Relaxed structures: In0.25Al0.125Ga0.625As/Al0.375Ga0.625As0.875Sb0.125 on GaAs(001)

Each layer is strained to the substrate's lattice, and an alloy is one quasirandom cell.

A superlattice of the two layers (Al13As46Ga28In7Sb2), relaxed in r2SCAN:
96
Lattice="7.9917 0 0 0 7.9917 0 0 0 34.9321" pbc="T T T"
Ga 0.028 4.021 0.667
Al 3.964 4.019 0.704
In 0.037 7.976 0.713
In 3.958 7.974 0.717
As 6.011 4.088 2.06
As 1.975 3.993 2.174
As 5.996 7.891 2.283
As 1.995 0.006 2.402
Al 1.969 2.055 3.707
In 6.021 2.057 3.68
Ga 1.98 5.937 3.699
Ga 6.023 5.928 3.68
As 4.006 5.882 5.068
As 3.905 2.108 5.151
As 0 5.972 5.166
As 0.088 2.002 5.252
Ga 0.01 4.006 6.627
Ga 3.986 4.014 6.62
Ga 0.012 7.968 6.64
In 3.987 7.971 6.615
As 1.999 4.012 8.039
As 5.993 3.999 8.023
As 6.081 -0.001 8.151
As 1.912 7.983 8.169
Ga 6.012 2.048 9.507
Ga 1.982 2.05 9.507
Ga 1.983 5.948 9.506
Ga 6.012 5.947 9.505
As 0.001 2.108 10.946
As 3.996 2.093 10.908
As 0.012 5.888 10.924
As 3.987 5.902 10.886
Al 3.98 4.013 12.421
In 0.023 7.98 12.443
In 3.977 7.979 12.431
Ga 0.013 4.014 12.464
As 5.981 4.082 13.839
As 2.01 3.99 13.913
As 5.992 7.896 14.024
As 2.005 0.007 14.102
Al 1.999 2.041 15.43
In 5.992 2.043 15.448
Ga 2 5.949 15.416
Ga 5.991 5.941 15.434
As 0.009 5.963 16.856
As 3.985 5.968 16.861
As 0.11 2.018 16.953
As 3.888 2.017 16.955
Al 0.029 4.013 18.333
Ga 3.963 4.016 18.339
Al 0.029 7.967 18.29
Al 3.966 7.97 18.297
As 5.993 3.998 19.694
As 5.995 7.985 19.665
As 1.994 4.018 19.792
As 1.996 7.965 19.76
Ga 5.991 1.993 21.091
Ga 5.991 5.995 21.097
Ga 2 1.992 21.177
Ga 2 5.997 21.22
As 4.038 1.993 22.558
As 7.949 1.996 22.554
As 4.046 5.998 22.572
As 7.941 5.994 22.567
Ga 4.09 0 23.986
Al 7.881 0 23.969
Ga 4.09 3.996 23.979
Ga 7.899 3.996 23.978
Sb 1.993 0.009 25.495
As 5.997 0.006 25.501
Sb 1.999 3.986 25.505
As 5.994 3.99 25.501
Al 5.992 1.994 26.938
Ga 5.992 5.996 26.931
Al 1.999 1.99 27.148
Ga 2 5.999 27.105
As 4.041 6.008 28.445
As 7.946 6.007 28.446
As 4.053 1.986 28.451
As 7.934 1.985 28.451
Ga 4.033 3.999 29.843
Al 7.963 3.996 29.836
Al 4.028 0.003 29.892
Al 7.96 0.001 29.892
As 2 3.99 31.204
As 2 0.012 31.276
As 5.999 3.998 31.284
As 5.992 0.003 31.353
Ga 2.003 5.963 32.644
Ga 2.002 2.036 32.686
Ga 5.989 2.034 32.737
Ga 5.989 5.965 32.729
As 0.015 2.084 34.12
As 3.98 2.093 34.136
As 0.034 5.916 34.079
As 3.96 5.902 34.096
